Relaxed structures from a DFT study of O2 adsorbed on Ru(0001) precovered with 1.9 chd per nm²

They can include metastable forms and reference structures, such as a clean host or a free molecule. Learned potentials proposed many of the starting structures, and made any amorphous part.

A slab (C18H24O2Ru100), relaxed in rev-vdW-DF2 with the first 50 atoms held:
144
Lattice="13.5531 0 0 -6.7765 11.7373 0 0 0 22.5" pbc="T T F"
Ru 0 1.565 6
Ru 2.711 1.565 6
Ru 5.421 1.565 6
Ru 8.132 1.565 6
Ru 10.842 1.565 6
Ru -1.355 3.912 6
Ru 1.355 3.912 6
Ru 4.066 3.912 6
Ru 6.777 3.912 6
Ru 9.487 3.912 6
Ru -2.711 6.26 6
Ru 0 6.26 6
Ru 2.711 6.26 6
Ru 5.421 6.26 6
Ru 8.132 6.26 6
Ru -4.066 8.607 6
Ru -1.355 8.607 6
Ru 1.355 8.607 6
Ru 4.066 8.607 6
Ru 6.776 8.607 6
Ru -5.421 10.955 6
Ru -2.711 10.955 6
Ru 0 10.955 6
Ru 2.711 10.955 6
Ru 5.421 10.955 6
Ru 1.355 0.782 8.138
Ru 4.066 0.782 8.138
Ru 6.777 0.782 8.138
Ru 9.487 0.782 8.138
Ru 12.198 0.782 8.138
Ru 0 3.13 8.138
Ru 2.711 3.13 8.138
Ru 5.421 3.13 8.138
Ru 8.132 3.13 8.138
Ru 10.843 3.13 8.138
Ru -1.355 5.477 8.138
Ru 1.355 5.477 8.138
Ru 4.066 5.477 8.138
Ru 6.777 5.477 8.138
Ru 9.487 5.477 8.138
Ru -2.711 7.825 8.138
Ru 0 7.825 8.138
Ru 2.711 7.825 8.138
Ru 5.421 7.825 8.138
Ru 8.132 7.825 8.138
Ru -4.066 10.172 8.138
Ru -1.355 10.172 8.138
Ru 1.355 10.172 8.138
Ru 4.066 10.172 8.138
Ru 6.777 10.172 8.138
Ru 4.063 3.924 10.245
Ru 0.003 1.562 10.279
Ru 2.698 1.568 10.27
Ru 5.399 1.558 10.281
Ru 8.133 1.56 10.28
Ru 10.842 1.567 10.258
Ru -1.358 3.904 10.261
Ru 1.367 3.906 10.273
Ru 6.78 3.91 10.263
Ru 9.489 3.916 10.265
Ru -2.725 6.273 10.29
Ru 0.003 6.268 10.29
Ru 2.711 6.253 10.27
Ru 5.422 6.257 10.283
Ru 8.136 6.266 10.258
Ru -4.058 8.601 10.266
Ru -1.363 8.6 10.252
Ru 1.348 8.597 10.269
Ru 4.054 8.611 10.285
Ru 6.782 8.608 10.264
Ru 5.409 10.949 10.273
Ru -5.427 10.955 10.273
Ru -2.708 10.965 10.278
Ru 0.001 10.957 10.279
Ru 2.723 10.965 10.259
Ru 6.747 0.786 12.311
Ru 12.209 0.802 12.334
Ru 5.431 3.13 12.323
Ru 8.15 3.117 12.322
Ru 10.814 3.092 12.32
Ru 4.032 5.499 12.323
Ru 6.781 5.49 12.333
Ru 2.678 7.76 12.328
Ru 5.415 7.825 12.319
Ru -4.125 10.153 12.314
Ru 6.804 10.178 12.314
Ru 1.313 0.736 12.361
Ru 4.047 0.73 12.416
Ru 9.432 0.816 12.389
Ru -0.042 3.189 12.365
Ru -1.317 5.399 12.359
Ru 1.29 5.504 12.407
Ru 9.52 5.488 12.399
Ru -2.744 7.812 12.388
Ru 0.051 7.829 12.396
Ru 8.086 7.843 12.406
Ru -1.349 10.239 12.372
Ru 1.403 10.21 12.354
Ru 4.095 10.166 12.394
Ru 2.734 3.143 12.468
O -1.333 8.659 13.572
O 0 4.683 13.773
H 5.778 3.103 14.201
C 2.585 1.342 14.339
H 11.938 0.572 14.394
C 8.224 4.965 14.443
C 7.063 5.83 14.428
C 7.364 7.291 14.427
C 1.79 10.639 14.448
C 8.876 0.362 14.459
H 1.669 0.704 14.458
C 3.57 3.601 14.537
C 2.948 9.777 14.493
C 3.868 0.72 14.585
C 2.408 2.767 14.552
H 8.07 3.884 14.619
C 9.55 5.49 14.596
C 4.284 10.288 14.582
H 7.976 0.95 14.716
H -3.062 7.444 14.724
H 6.44 7.863 14.65
H 2.786 8.708 14.698
H 3.411 4.644 14.837
C 4.909 3.012 14.948
H 1.436 3.155 14.867
H 10.31 4.745 14.86
H 5.036 9.551 14.886
H -2.953 11.403 14.884
H 6.166 5.484 14.956
H 0.885 10.273 14.954
C 4.529 11.691 15.105
C -3.811 6.841 15.274
C 10.02 0.722 15.411
H 5.836 1.1 15.398
C 4.832 1.554 15.403
H 10.213 1.807 15.403
H -4.885 8.731 15.43
C 8.449 7.652 15.451
H 5.323 3.637 15.762
H 5.173 11.639 16.003
H -3.349 6.665 16.264
H 9.698 0.456 16.44
H 4.485 1.544 16.457
H 8.026 7.428 16.452

A slab (C18H24O2Ru100), relaxed in rev-vdW-DF2 with the first 50 atoms held:
144
Lattice="13.5531 0 0 -6.7765 11.7373 0 0 0 22.5" pbc="T T F"
Ru 0 1.565 6
Ru 2.711 1.565 6
Ru 5.421 1.565 6
Ru 8.132 1.565 6
Ru 10.842 1.565 6
Ru -1.355 3.912 6
Ru 1.355 3.912 6
Ru 4.066 3.912 6
Ru 6.777 3.912 6
Ru 9.487 3.912 6
Ru -2.711 6.26 6
Ru 0 6.26 6
Ru 2.711 6.26 6
Ru 5.421 6.26 6
Ru 8.132 6.26 6
Ru -4.066 8.607 6
Ru -1.355 8.607 6
Ru 1.355 8.607 6
Ru 4.066 8.607 6
Ru 6.776 8.607 6
Ru -5.421 10.955 6
Ru -2.711 10.955 6
Ru 0 10.955 6
Ru 2.711 10.955 6
Ru 5.421 10.955 6
Ru 1.355 0.782 8.138
Ru 4.066 0.782 8.138
Ru 6.777 0.782 8.138
Ru 9.487 0.782 8.138
Ru 12.198 0.782 8.138
Ru 0 3.13 8.138
Ru 2.711 3.13 8.138
Ru 5.421 3.13 8.138
Ru 8.132 3.13 8.138
Ru 10.843 3.13 8.138
Ru -1.355 5.477 8.138
Ru 1.355 5.477 8.138
Ru 4.066 5.477 8.138
Ru 6.777 5.477 8.138
Ru 9.487 5.477 8.138
Ru -2.711 7.825 8.138
Ru 0 7.825 8.138
Ru 2.711 7.825 8.138
Ru 5.421 7.825 8.138
Ru 8.132 7.825 8.138
Ru -4.066 10.172 8.138
Ru -1.355 10.172 8.138
Ru 1.355 10.172 8.138
Ru 4.066 10.172 8.138
Ru 6.777 10.172 8.138
Ru 5.412 1.574 10.25
Ru 2.723 6.286 10.246
Ru -0.007 1.56 10.254
Ru 2.715 1.559 10.282
Ru 8.14 1.567 10.273
Ru 10.849 1.558 10.267
Ru -1.375 3.897 10.276
Ru 1.363 3.901 10.254
Ru 4.068 3.927 10.267
Ru 6.774 3.912 10.282
Ru 9.502 3.905 10.273
Ru -2.712 6.251 10.252
Ru -0.012 6.265 10.281
Ru 5.419 6.262 10.275
Ru 8.136 6.262 10.272
Ru -4.059 8.606 10.288
Ru -1.351 8.608 10.287
Ru 1.362 8.602 10.252
Ru 4.06 8.597 10.287
Ru 6.774 8.599 10.274
Ru -0.015 10.942 10.291
Ru 2.702 10.949 10.286
Ru -5.421 10.952 10.274
Ru -2.72 10.966 10.259
Ru 5.432 10.958 10.262
Ru 1.336 0.808 12.31
Ru 6.787 0.799 12.318
Ru 9.437 0.76 12.331
Ru 2.738 3.112 12.308
Ru 5.423 3.121 12.315
Ru 8.112 3.153 12.306
Ru 1.311 5.393 12.333
Ru 6.814 5.449 12.334
Ru 9.511 5.483 12.323
Ru -2.678 7.736 12.32
Ru 8.171 7.833 12.322
Ru 4.12 10.181 12.312
Ru 6.803 10.162 12.318
Ru 0.034 3.173 12.352
Ru -1.307 5.48 12.404
Ru 4.035 5.471 12.436
Ru -0.052 7.818 12.386
Ru 2.749 7.781 12.387
Ru -4.091 10.13 12.352
Ru -1.408 10.15 12.427
Ru 1.361 10.243 12.379
Ru 12.244 0.726 12.483
Ru 4.043 0.838 12.497
Ru 10.788 3.088 12.486
Ru 5.473 7.811 12.471
O 1.334 8.646 13.563
O 0.038 4.733 13.745
H 7.195 5.46 14.194
H 6.905 0.983 14.262
C 10.364 1.656 14.347
C -2.764 10.499 14.342
C 3.658 0.167 14.524
C 11.304 0.538 14.465
H 9.288 1.418 14.486
C 3.662 6.635 14.456
H -3.583 9.754 14.472
C 4.691 1.151 14.615
C 4.077 5.257 14.602
C 6.052 7.381 14.594
C 4.66 7.696 14.557
C -1.416 10.061 14.605
C 12.69 0.791 14.681
C 10.797 2.991 14.682
H 2.626 6.883 14.715
H 4.103 11.283 14.675
H 0.4 2.56 14.784
H 2.641 0.399 14.857
H 3.272 4.575 14.905
H 6.715 8.177 14.944
H 4.315 8.679 14.889
H -1.296 9.004 14.867
H 6.514 11.65 14.947
C 6.092 0.73 15.023
H 4.378 2.134 14.977
H 9.993 3.688 14.95
C 6.498 5.979 14.952
H 5.721 3.983 15.223
C -0.419 2.084 15.348
C 5.375 5.024 15.349
H 0.503 10.682 15.364
C -0.552 10.998 15.419
C -1.552 3.097 15.596
H -1.145 4.117 15.576
H 7.239 6.05 15.771
H 6.427 1.378 15.856
H 0.026 1.811 16.325
H 5.163 5.16 16.43
H -0.858 10.894 16.481
H 11.605 2.932 16.619

A slab (C18H24O2Ru100), relaxed in rev-vdW-DF2 with the first 50 atoms held:
144
Lattice="13.5531 0 0 -6.7765 11.7373 0 0 0 22.5" pbc="T T F"
Ru 0 1.565 6
Ru 2.711 1.565 6
Ru 5.421 1.565 6
Ru 8.132 1.565 6
Ru 10.842 1.565 6
Ru -1.355 3.912 6
Ru 1.355 3.912 6
Ru 4.066 3.912 6
Ru 6.777 3.912 6
Ru 9.487 3.912 6
Ru -2.711 6.26 6
Ru 0 6.26 6
Ru 2.711 6.26 6
Ru 5.421 6.26 6
Ru 8.132 6.26 6
Ru -4.066 8.607 6
Ru -1.355 8.607 6
Ru 1.355 8.607 6
Ru 4.066 8.607 6
Ru 6.776 8.607 6
Ru -5.421 10.955 6
Ru -2.711 10.955 6
Ru 0 10.955 6
Ru 2.711 10.955 6
Ru 5.421 10.955 6
Ru 1.355 0.782 8.138
Ru 4.066 0.782 8.138
Ru 6.777 0.782 8.138
Ru 9.487 0.782 8.138
Ru 12.198 0.782 8.138
Ru 0 3.13 8.138
Ru 2.711 3.13 8.138
Ru 5.421 3.13 8.138
Ru 8.132 3.13 8.138
Ru 10.843 3.13 8.138
Ru -1.355 5.477 8.138
Ru 1.355 5.477 8.138
Ru 4.066 5.477 8.138
Ru 6.777 5.477 8.138
Ru 9.487 5.477 8.138
Ru -2.711 7.825 8.138
Ru 0 7.825 8.138
Ru 2.711 7.825 8.138
Ru 5.421 7.825 8.138
Ru 8.132 7.825 8.138
Ru -4.066 10.172 8.138
Ru -1.355 10.172 8.138
Ru 1.355 10.172 8.138
Ru 4.066 10.172 8.138
Ru 6.777 10.172 8.138
Ru 1.364 8.609 10.229
Ru -0.01 1.561 10.279
Ru 2.707 1.566 10.264
Ru 5.42 1.567 10.271
Ru 8.13 1.569 10.291
Ru 10.861 1.556 10.289
Ru -1.36 3.91 10.256
Ru 1.36 3.907 10.278
Ru 4.072 3.913 10.258
Ru 6.771 3.917 10.261
Ru 9.496 3.918 10.281
Ru -2.711 6.259 10.26
Ru 0.001 6.261 10.282
Ru 2.712 6.274 10.276
Ru 5.426 6.255 10.27
Ru 8.127 6.254 10.264
Ru -4.06 8.62 10.264
Ru -1.347 8.604 10.283
Ru 4.044 8.62 10.316
Ru 6.781 8.606 10.281
Ru 5.421 10.947 10.264
Ru -5.422 10.951 10.26
Ru -2.713 10.964 10.26
Ru 0.004 10.95 10.272
Ru 2.707 10.954 10.268
Ru 1.382 0.842 12.298
Ru 6.786 0.777 12.329
Ru 9.466 0.782 12.33
Ru 2.764 3.147 12.319
Ru 8.133 3.133 12.332
Ru 10.826 3.108 12.325
Ru 5.408 3.169 12.32
Ru 4.023 5.487 12.329
Ru -2.643 7.782 12.309
Ru 5.374 7.798 12.319
Ru 6.813 10.18 12.334
Ru 4.074 0.823 12.409
Ru 0.016 3.172 12.38
Ru 1.342 5.391 12.399
Ru -1.283 5.465 12.387
Ru 6.733 5.511 12.378
Ru 9.517 5.453 12.388
Ru -0.052 7.812 12.383
Ru 2.761 7.774 12.408
Ru 8.112 7.807 12.361
Ru -4.031 10.169 12.375
Ru -1.399 10.155 12.352
Ru 1.344 10.21 12.372
Ru 12.264 0.798 12.453
Ru 4.087 10.184 12.467
O 1.335 8.595 13.569
O -0.015 4.676 13.771
H 9.267 0.874 14.257
H 6.545 0.739 14.361
H 8.137 3.451 14.375
C 6.826 6.225 14.447
C 7.946 7.211 14.444
C -3.356 10.368 14.448
C 5.918 11.305 14.364
C 3.247 0.071 14.499
C 9.27 6.623 14.472
C -1.93 9.923 14.455
C 4.9 10.262 14.518
H 6.972 10.995 14.513
C 12.348 0.946 14.627
C 4.354 0.976 14.588
C 9.484 5.204 14.566
C 3.525 10.622 14.599
H 2.248 0.468 14.729
H 5.866 6.713 14.702
H -3.432 7.279 14.707
H -1.84 8.853 14.709
H -0.379 1.61 14.904
H 4.093 2 14.879
H 10.496 4.919 14.877
H 5.225 9.276 14.861
H 2.84 9.837 14.928
C 9.91 0.295 15.007
H 7.823 8.152 15.001
H -4.095 9.775 15.011
C 5.702 0.494 15.087
C 8.375 4.306 15.088
C 11.083 1.183 15.423
H 10.794 2.246 15.368
H 6.223 4.354 15.393
C 7.076 5.051 15.399
H -0.006 10.358 15.371
C -1.04 10.738 15.394
H 9.176 0.222 15.832
H 5.995 1.086 15.975
H 8.734 3.767 15.985
H 7.155 5.461 16.428
H -1.415 10.588 16.429
H 11.315 0.977 16.488

A slab (C18H24O2Ru100), relaxed in rev-vdW-DF2 with the first 50 atoms held:
144
Lattice="13.5531 0 0 -6.7765 11.7373 0 0 0 22.5" pbc="T T F"
Ru 0 1.565 6
Ru 2.711 1.565 6
Ru 5.421 1.565 6
Ru 8.132 1.565 6
Ru 10.842 1.565 6
Ru -1.355 3.912 6
Ru 1.355 3.912 6
Ru 4.066 3.912 6
Ru 6.777 3.912 6
Ru 9.487 3.912 6
Ru -2.711 6.26 6
Ru 0 6.26 6
Ru 2.711 6.26 6
Ru 5.421 6.26 6
Ru 8.132 6.26 6
Ru -4.066 8.607 6
Ru -1.355 8.607 6
Ru 1.355 8.607 6
Ru 4.066 8.607 6
Ru 6.776 8.607 6
Ru -5.421 10.955 6
Ru -2.711 10.955 6
Ru 0 10.955 6
Ru 2.711 10.955 6
Ru 5.421 10.955 6
Ru 1.355 0.782 8.138
Ru 4.066 0.782 8.138
Ru 6.777 0.782 8.138
Ru 9.487 0.782 8.138
Ru 12.198 0.782 8.138
Ru 0 3.13 8.138
Ru 2.711 3.13 8.138
Ru 5.421 3.13 8.138
Ru 8.132 3.13 8.138
Ru 10.843 3.13 8.138
Ru -1.355 5.477 8.138
Ru 1.355 5.477 8.138
Ru 4.066 5.477 8.138
Ru 6.777 5.477 8.138
Ru 9.487 5.477 8.138
Ru -2.711 7.825 8.138
Ru 0 7.825 8.138
Ru 2.711 7.825 8.138
Ru 5.421 7.825 8.138
Ru 8.132 7.825 8.138
Ru -4.066 10.172 8.138
Ru -1.355 10.172 8.138
Ru 1.355 10.172 8.138
Ru 4.066 10.172 8.138
Ru 6.777 10.172 8.138
Ru 2.712 6.25 10.242
Ru -4.058 8.606 10.246
Ru -0.009 1.562 10.271
Ru 2.708 1.566 10.264
Ru 5.419 1.573 10.271
Ru 8.132 1.574 10.272
Ru 10.826 1.563 10.281
Ru -1.348 3.922 10.275
Ru 1.358 3.926 10.274
Ru 4.06 3.913 10.261
Ru 6.792 3.907 10.29
Ru 9.476 3.911 10.26
Ru 0.003 6.243 10.268
Ru -2.724 6.262 10.271
Ru 5.418 6.264 10.285
Ru 8.129 6.266 10.265
Ru -1.347 8.595 10.27
Ru 1.334 8.6 10.275
Ru 4.079 8.607 10.281
Ru 6.771 8.596 10.258
Ru -5.437 10.943 10.278
Ru -2.718 10.957 10.27
Ru 0.004 10.953 10.255
Ru 2.705 10.963 10.278
Ru 5.43 10.951 10.27
Ru 12.159 0.774 12.322
Ru 5.368 3.188 12.323
Ru 10.875 3.157 12.324
Ru -1.402 5.494 12.343
Ru 4.083 5.457 12.319
Ru 6.759 5.461 12.321
Ru 9.487 5.484 12.31
Ru -2.737 7.838 12.302
Ru 2.729 7.834 12.317
Ru 1.386 10.127 12.31
Ru -4.079 10.168 12.323
Ru 4.029 10.18 12.303
Ru 6.717 0.739 12.358
Ru 9.491 0.729 12.448
Ru 1.358 0.843 12.354
Ru 4.147 0.756 12.376
Ru 0.045 3.061 12.365
Ru 2.7 3.064 12.398
Ru -0.045 7.839 12.428
Ru 5.398 7.815 12.351
Ru -1.351 10.223 12.361
Ru 6.727 10.192 12.439
Ru 8.127 3.152 12.477
Ru 1.387 5.488 12.465
Ru 8.167 7.8 12.465
O 1.365 2.343 13.772
O -1.379 11.704 13.779
H -3.817 10.516 14.149
H 11.069 3.529 14.182
H 2.962 7.993 14.226
C -0.351 6.45 14.352
C 6.44 8.904 14.361
C 8.408 0.944 14.454
C 7.916 2.323 14.537
C 0.721 5.478 14.531
H -1.393 6.074 14.479
C 7.525 7.937 14.528
C -4.674 8.401 14.538
H 5.413 8.516 14.528
C 9.808 0.676 14.625
C 8.837 3.412 14.594
C 2.072 5.934 14.575
C -0.111 7.852 14.603
C 6.684 10.307 14.609
H 7.684 0.153 14.681
H 0.471 4.463 14.847
H 6.888 2.467 14.88
C 10.292 3.157 14.946
H 2.814 5.2 14.9
H 7.274 6.951 14.928
H -3.928 7.685 14.898
H -0.987 8.445 14.889
C -4.384 9.85 14.902
H 5.812 10.896 14.917
H 3.277 11.386 14.92
H 8.436 4.361 14.963
C 2.365 7.369 14.978
H 11.713 1.549 15.207
C 10.631 1.722 15.347
H 1.358 9.255 15.339
H -5.397 11.717 15.329
C 1.136 8.176 15.4
C -5.606 10.637 15.377
H -3.598 9.855 15.68
H 10.575 3.848 15.764
H 3.106 7.349 15.8
H 10.432 1.601 16.432
H -5.784 10.387 16.444
H 0.925 7.956 16.467

A slab (C18H24O2Ru100, net moment 1.7 μB), relaxed in rev-vdW-DF2 with the first 50 atoms held:
144
Lattice="13.5531 0 0 -6.7765 11.7373 0 0 0 22.5" pbc="T T F"
Ru 0 1.565 6
Ru 2.711 1.565 6
Ru 5.421 1.565 6
Ru 8.132 1.565 6
Ru 10.842 1.565 6
Ru -1.355 3.912 6
Ru 1.355 3.912 6
Ru 4.066 3.912 6
Ru 6.777 3.912 6
Ru 9.487 3.912 6
Ru -2.711 6.26 6
Ru 0 6.26 6
Ru 2.711 6.26 6
Ru 5.421 6.26 6
Ru 8.132 6.26 6
Ru -4.066 8.607 6
Ru -1.355 8.607 6
Ru 1.355 8.607 6
Ru 4.066 8.607 6
Ru 6.776 8.607 6
Ru -5.421 10.955 6
Ru -2.711 10.955 6
Ru 0 10.955 6
Ru 2.711 10.955 6
Ru 5.421 10.955 6
Ru 1.355 0.782 8.138
Ru 4.066 0.782 8.138
Ru 6.777 0.782 8.138
Ru 9.487 0.782 8.138
Ru 12.198 0.782 8.138
Ru 0 3.13 8.138
Ru 2.711 3.13 8.138
Ru 5.421 3.13 8.138
Ru 8.132 3.13 8.138
Ru 10.843 3.13 8.138
Ru -1.355 5.477 8.138
Ru 1.355 5.477 8.138
Ru 4.066 5.477 8.138
Ru 6.777 5.477 8.138
Ru 9.487 5.477 8.138
Ru -2.711 7.825 8.138
Ru 0 7.825 8.138
Ru 2.711 7.825 8.138
Ru 5.421 7.825 8.138
Ru 8.132 7.825 8.138
Ru -4.066 10.172 8.138
Ru -1.355 10.172 8.138
Ru 1.355 10.172 8.138
Ru 4.066 10.172 8.138
Ru 6.777 10.172 8.138
Ru 0.02 1.554 10.277
Ru 2.705 1.562 10.283
Ru 5.432 1.567 10.272
Ru 8.131 1.574 10.251
Ru 10.844 1.571 10.286
Ru -1.359 3.906 10.256
Ru 1.352 3.915 10.253
Ru 4.067 3.917 10.275
Ru 6.782 3.919 10.251
Ru 9.493 3.92 10.264
Ru -2.71 6.25 10.283
Ru -0.008 6.255 10.283
Ru 2.711 6.257 10.281
Ru 5.415 6.264 10.275
Ru 8.133 6.267 10.277
Ru -4.076 8.614 10.271
Ru -1.351 8.607 10.281
Ru 1.353 8.614 10.283
Ru 4.067 8.615 10.261
Ru 6.774 8.617 10.287
Ru -5.42 10.943 10.264
Ru 2.695 10.944 10.29
Ru -2.71 10.957 10.274
Ru -0.006 10.964 10.262
Ru 5.413 10.95 10.253
Ru 4.093 0.842 12.306
Ru 9.492 0.809 12.319
Ru 12.193 0.79 12.317
Ru 0.05 3.13 12.308
Ru 8.11 3.149 12.307
Ru 10.86 3.143 12.333
Ru 2.729 3.15 12.33
Ru 5.412 3.163 12.323
Ru 1.38 5.471 12.332
Ru 4.067 5.479 12.347
Ru 6.742 5.475 12.326
Ru -2.701 7.849 12.328
Ru 0.031 7.78 12.319
Ru 2.721 7.803 12.333
Ru 5.402 7.799 12.332
Ru 8.088 7.803 12.316
Ru 4.066 10.142 12.321
Ru -4.013 10.187 12.348
Ru -1.361 10.153 12.344
Ru 1.401 0.795 12.434
Ru -1.331 5.457 12.441
Ru 1.348 10.134 12.439
Ru 6.776 0.846 12.473
Ru 9.459 5.529 12.461
Ru 6.731 10.148 12.475
H 9.682 0.918 14.233
H 12.041 0.939 14.239
H -2.811 8.146 14.215
C -0.027 10.514 14.328
C -5.007 11.156 14.308
C -2.363 4.492 14.386
H -3.958 10.791 14.438
C 6.412 0.187 14.51
H 11.412 3.417 14.548
C 9.801 4.904 14.528
H -0.86 9.79 14.481
C 7.486 10.17 14.508
C 1.528 0.81 14.609
C 7.456 1.16 14.588
C -1.298 5.443 14.616
C 9.476 6.296 14.573
C 1.313 10.055 14.616
C 6.13 10.61 14.595
H 9.07 4.156 14.85
H 5.407 0.427 14.869
H 2.408 1.399 14.894
H 7.156 2.148 14.949
H -0.336 5.01 14.914
H 8.464 6.533 14.916
H 1.406 9.003 14.908
H 7.77 9.178 14.87
C 12.616 0.308 15.002
C 8.851 0.721 14.996
C -3.012 7.298 14.969
H 5.412 9.869 14.959
H -0.878 7.434 15.347
C 0.296 1.102 15.435
H 0.074 2.183 15.422
C -1.682 6.681 15.4
H 3.212 10.66 15.438
C 2.163 10.997 15.44
H 11.873 0.296 15.822
H 9.203 1.385 15.808
H -3.412 7.929 15.784
O -2.52 10.467 16.391
H 0.526 0.837 16.487
H -1.769 6.391 16.468
H 1.812 10.936 16.49
O -3.453 9.984 17.076
